Relaxed point defects in MgCl2 (P-3m1)

Each is one defect in a periodic cell, named by the atoms that it adds and removes. Nearby atoms may have rearranged, and its site needn't be the most stable one. Unless it was free, the lattice is the bulk crystal's, which may come from another functional.

One Cl vacancy (Cl71Mg36, charge +1), relaxed in r2SCAN+rVV10:
107
Lattice="10.8671 -6.2741 -5.8302 0 12.5482 -5.8302 10.8671 6.2741 5.8302" pbc="T T T"
Cl 9.055 1.021 -7.171
Cl 12.68 1.022 -7.172
Cl 7.252 4.178 -7.186
Cl 10.867 4.176 -7.184
Cl 14.483 4.178 -7.186
Cl 5.43 7.331 -7.186
Cl 9.061 7.324 -7.21
Cl 12.674 7.324 -7.211
Cl 16.304 7.331 -7.187
Cl 3.599 10.474 -7.171
Cl 7.237 10.463 -7.186
Cl 10.867 10.453 -7.211
Cl 14.498 10.463 -7.186
Cl 18.137 10.474 -7.171
Cl 10.868 -2.181 -7.074
Mg 10.868 0.027 -5.786
Mg 7.2 0.051 -5.819
Mg 9.059 3.145 -5.818
Mg 12.675 3.144 -5.818
Mg 5.426 3.152 -5.819
Mg 16.31 3.153 -5.819
Mg 3.63 6.263 -5.82
Mg 7.251 6.28 -5.835
Mg 10.867 6.281 -5.829
Mg 14.484 6.28 -5.835
Mg 18.105 6.263 -5.82
Mg 1.832 9.351 -5.82
Mg 5.44 9.414 -5.819
Mg 9.061 9.41 -5.83
Mg 12.674 9.41 -5.83
Mg 16.295 9.414 -5.819
Mg 3.642 12.539 -5.786
Mg 7.248 12.545 -5.819
Mg 14.487 12.544 -5.819
Mg 18.093 12.539 -5.786
Cl 9.036 -1.091 -4.478
Cl 12.699 -1.091 -4.478
Cl 5.446 5.239 -4.462
Cl 9.06 5.236 -4.468
Cl 12.675 5.235 -4.468
Cl 16.288 5.239 -4.462
Cl 7.251 8.369 -4.469
Cl 10.867 8.368 -4.467
Cl 14.484 8.369 -4.469
Cl 18.103 8.363 -4.45
Cl 1.757 11.513 -4.478
Cl 9.058 11.498 -4.469
Cl 12.677 11.498 -4.469
Cl 19.978 11.512 -4.479
Cl 7.245 2.103 -4.449
Cl 10.867 2.091 -4.435
Cl 14.49 2.104 -4.449
Cl 3.632 8.363 -4.45
Cl 5.431 11.506 -4.437
Cl 16.304 11.506 -4.436
Cl 3.759 4.264 -1.458
Cl 17.976 4.264 -1.457
Cl 10.868 16.578 -1.458
Cl 9.047 1.046 -1.357
Cl 12.689 1.046 -1.357
Cl 7.277 4.194 -1.361
Cl 10.867 4.192 -1.354
Cl 14.458 4.194 -1.36
Cl 5.457 7.346 -1.36
Cl 9.058 7.323 -1.359
Cl 12.677 7.323 -1.359
Cl 16.278 7.346 -1.36
Cl 7.252 10.456 -1.353
Cl 10.868 10.457 -1.358
Cl 14.484 10.456 -1.353
Cl 9.048 13.565 -1.361
Cl 12.687 13.565 -1.361
Cl 5.409 1.062 -1.339
Cl 16.326 1.062 -1.34
Cl 1.731 1.097 -1.247
Cl 20.004 1.097 -1.247
Mg 2.041 3.273 -0.161
Mg 19.695 3.272 -0.161
Mg 10.868 18.563 -0.163
Mg 10.867 -0.005 -0.006
Mg 9.072 3.139 0.01
Mg 12.663 3.139 0.01
Mg 5.499 3.155 0.011
Mg 16.236 3.155 0.011
Mg 3.668 6.326 0.011
Mg 7.264 6.287 0.008
Mg 10.868 6.284 0.004
Mg 14.472 6.287 0.008
Mg 9.063 9.409 0.005
Mg 12.672 9.409 0.005
Mg 10.867 12.53 0.008
Mg 9.036 15.625 0.01
Cl 3.591 2.137 1.353
Cl 7.254 2.088 1.38
Cl 10.868 2.079 1.367
Cl 14.481 2.088 1.38
Cl 18.144 2.136 1.353
Cl 5.442 5.235 1.371
Cl 9.063 5.237 1.378
Cl 12.672 5.236 1.378
Cl 16.293 5.235 1.372
Cl 7.254 8.369 1.379
Cl 10.867 8.367 1.382
Cl 14.481 8.37 1.38
Cl 9.059 11.497 1.377
Cl 12.676 11.497 1.378
Cl 10.868 14.635 1.37

One Cl vacancy (Cl71Mg36, charge -1), relaxed in r2SCAN+rVV10:
107
Lattice="10.8671 -6.2741 -5.8302 0 12.5482 -5.8302 10.8671 6.2741 5.8302" pbc="T T T"
Cl 10.869 -1.984 -7.282
Cl 9.051 1.063 -7.19
Cl 12.688 1.063 -7.189
Cl 7.249 4.185 -7.191
Cl 10.868 4.191 -7.192
Cl 14.487 4.185 -7.191
Cl 5.437 7.322 -7.192
Cl 9.058 7.321 -7.194
Cl 12.678 7.321 -7.195
Cl 16.299 7.323 -7.192
Cl 3.634 10.444 -7.189
Cl 18.104 10.444 -7.189
Cl 7.253 10.453 -7.191
Cl 10.868 10.455 -7.194
Cl 14.484 10.453 -7.192
Mg 7.278 -0.052 -5.826
Mg 14.458 -0.051 -5.822
Mg 10.869 -0.025 -5.845
Mg 5.44 3.13 -5.827
Mg 9.058 3.126 -5.826
Mg 12.678 3.127 -5.826
Mg 16.295 3.13 -5.826
Mg 3.619 6.284 -5.827
Mg 7.24 6.271 -5.832
Mg 10.868 6.273 -5.833
Mg 14.496 6.272 -5.832
Mg 18.117 6.285 -5.826
Mg 5.425 9.417 -5.826
Mg 9.056 9.411 -5.832
Mg 12.681 9.412 -5.833
Mg 16.311 9.419 -5.826
Mg 1.783 9.465 -5.826
Mg 19.954 9.467 -5.824
Mg 10.872 -5.929 -5.665
Mg 9.358 -3.307 -5.665
Mg 12.394 -3.302 -5.679
Cl 7.248 2.085 -4.466
Cl 10.868 2.095 -4.467
Cl 14.489 2.086 -4.465
Cl 5.434 5.229 -4.462
Cl 9.054 5.232 -4.47
Cl 12.682 5.232 -4.47
Cl 16.301 5.229 -4.463
Cl 3.619 8.371 -4.466
Cl 7.247 8.361 -4.469
Cl 10.868 8.365 -4.468
Cl 14.489 8.362 -4.469
Cl 18.118 8.372 -4.466
Cl 5.438 11.501 -4.467
Cl 9.061 11.503 -4.469
Cl 12.676 11.503 -4.47
Cl 16.301 11.502 -4.468
Cl 9.088 -1.042 -4.446
Cl 12.65 -1.041 -4.445
Cl 1.831 11.527 -4.445
Cl 19.909 11.528 -4.445
Cl 1.906 0.993 -1.452
Cl 19.835 0.995 -1.45
Cl 5.454 1.045 -1.358
Cl 9.057 1.043 -1.361
Cl 12.68 1.043 -1.361
Cl 16.285 1.045 -1.359
Cl 7.233 4.176 -1.351
Cl 10.868 4.178 -1.363
Cl 14.503 4.176 -1.352
Cl 5.422 7.312 -1.351
Cl 9.052 7.317 -1.357
Cl 12.683 7.317 -1.356
Cl 16.313 7.314 -1.352
Cl 7.242 10.46 -1.363
Cl 10.868 10.462 -1.357
Cl 14.494 10.46 -1.364
Cl 9.057 13.609 -1.352
Cl 12.679 13.608 -1.352
Cl 3.574 4.154 -1.308
Cl 18.158 4.157 -1.311
Cl 10.869 16.786 -1.31
Mg 3.602 0.014 -0.014
Mg 7.236 0.004 0.004
Mg 10.869 0.007 -0.002
Mg 14.502 0.005 0.004
Mg 18.139 0.015 -0.014
Mg 5.374 3.134 0.008
Mg 9.048 3.135 0.004
Mg 12.69 3.136 0.004
Mg 16.365 3.136 0.007
Mg 7.229 6.265 0.01
Mg 10.868 6.269 0.009
Mg 14.507 6.264 0.01
Mg 9.053 9.413 0.008
Mg 12.683 9.414 0.008
Mg 10.868 12.568 0.01
Cl 3.612 2.064 1.386
Cl 7.24 2.093 1.365
Cl 10.869 2.091 1.368
Cl 14.498 2.093 1.364
Cl 18.128 2.066 1.386
Cl 5.431 5.227 1.383
Cl 9.052 5.221 1.364
Cl 12.682 5.222 1.363
Cl 16.306 5.227 1.383
Cl 7.238 8.366 1.363
Cl 10.868 8.366 1.363
Cl 14.497 8.366 1.363
Cl 9.053 11.509 1.363
Cl 12.683 11.51 1.363
Cl 10.869 14.646 1.383

One Cl vacancy (Cl71Mg36, atomic moments summing to 0.2 μB), relaxed in r2SCAN+rVV10:
107
Lattice="10.8671 -6.2741 -5.8302 0 12.5482 -5.8302 10.8671 6.2741 5.8302" pbc="T T T"
Cl 10.869 -2.071 -7.218
Cl 9.057 1.043 -7.183
Cl 12.68 1.043 -7.183
Cl 7.247 4.18 -7.192
Cl 10.868 4.179 -7.193
Cl 14.489 4.181 -7.193
Cl 5.432 7.323 -7.193
Cl 9.059 7.322 -7.2
Cl 12.677 7.321 -7.2
Cl 16.304 7.324 -7.194
Cl 3.62 10.459 -7.183
Cl 7.242 10.459 -7.193
Cl 10.868 10.455 -7.2
Cl 14.494 10.46 -7.193
Cl 18.117 10.459 -7.181
Mg 10.87 -6.204 -5.828
Mg 9.117 -3.17 -5.827
Mg 12.622 -3.17 -5.83
Mg 7.257 -0.012 -5.812
Mg 10.868 -0.001 -5.821
Mg 14.481 -0.011 -5.813
Mg 5.438 3.134 -5.822
Mg 9.058 3.137 -5.823
Mg 12.679 3.138 -5.823
Mg 16.298 3.135 -5.822
Mg 3.622 6.28 -5.822
Mg 7.244 6.274 -5.83
Mg 10.868 6.273 -5.83
Mg 14.492 6.275 -5.831
Mg 18.113 6.281 -5.822
Mg 1.806 9.429 -5.811
Mg 5.434 9.412 -5.823
Mg 9.056 9.412 -5.83
Mg 12.68 9.412 -5.83
Mg 16.301 9.413 -5.823
Mg 19.93 9.428 -5.811
Mg 3.622 12.549 -5.82
Mg 7.245 12.548 -5.823
Mg 14.492 12.548 -5.823
Mg 18.114 12.55 -5.819
Cl 12.657 -1.073 -4.451
Cl 7.252 2.088 -4.452
Cl 10.869 2.092 -4.454
Cl 14.484 2.089 -4.452
Cl 5.435 5.23 -4.457
Cl 9.056 5.233 -4.461
Cl 12.68 5.233 -4.461
Cl 16.301 5.23 -4.456
Cl 3.623 8.374 -4.452
Cl 7.249 8.363 -4.46
Cl 10.868 8.366 -4.463
Cl 14.487 8.364 -4.461
Cl 18.112 8.374 -4.451
Cl 5.435 11.502 -4.454
Cl 9.06 11.501 -4.461
Cl 12.676 11.501 -4.462
Cl 16.301 11.502 -4.453
Cl 9.081 -1.073 -4.449
Cl 1.8 11.538 -4.447
Cl 19.938 11.538 -4.449
Cl 1.831 1.038 -1.389
Cl 5.431 1.049 -1.352
Cl 9.053 1.047 -1.363
Cl 12.684 1.047 -1.363
Cl 16.306 1.049 -1.352
Cl 19.907 1.037 -1.386
Cl 7.237 4.182 -1.356
Cl 10.869 4.183 -1.359
Cl 14.502 4.181 -1.355
Cl 5.429 7.313 -1.356
Cl 9.055 7.319 -1.358
Cl 12.682 7.319 -1.357
Cl 16.309 7.311 -1.355
Cl 7.246 10.459 -1.359
Cl 10.868 10.461 -1.357
Cl 14.49 10.458 -1.358
Cl 9.06 13.606 -1.354
Cl 12.675 13.607 -1.354
Cl 3.601 4.17 -1.343
Cl 18.137 4.17 -1.342
Cl 10.868 16.759 -1.342
Mg 10.868 0.003 0
Mg 5.421 3.136 0.018
Mg 9.053 3.136 0.008
Mg 12.684 3.136 0.008
Mg 16.318 3.135 0.019
Mg 7.242 6.272 0.012
Mg 10.868 6.273 0.01
Mg 14.496 6.271 0.013
Mg 9.056 9.413 0.01
Mg 12.68 9.412 0.01
Mg 10.868 12.555 0.013
Cl 3.588 2.087 1.379
Cl 7.24 2.088 1.378
Cl 10.868 2.092 1.374
Cl 14.497 2.088 1.379
Cl 18.15 2.086 1.382
Cl 5.428 5.227 1.383
Cl 9.056 5.225 1.376
Cl 12.681 5.225 1.376
Cl 16.309 5.226 1.384
Cl 7.242 8.366 1.376
Cl 10.868 8.366 1.376
Cl 14.494 8.365 1.377
Cl 9.054 11.507 1.376
Cl 12.682 11.507 1.376
Cl 10.868 14.648 1.385
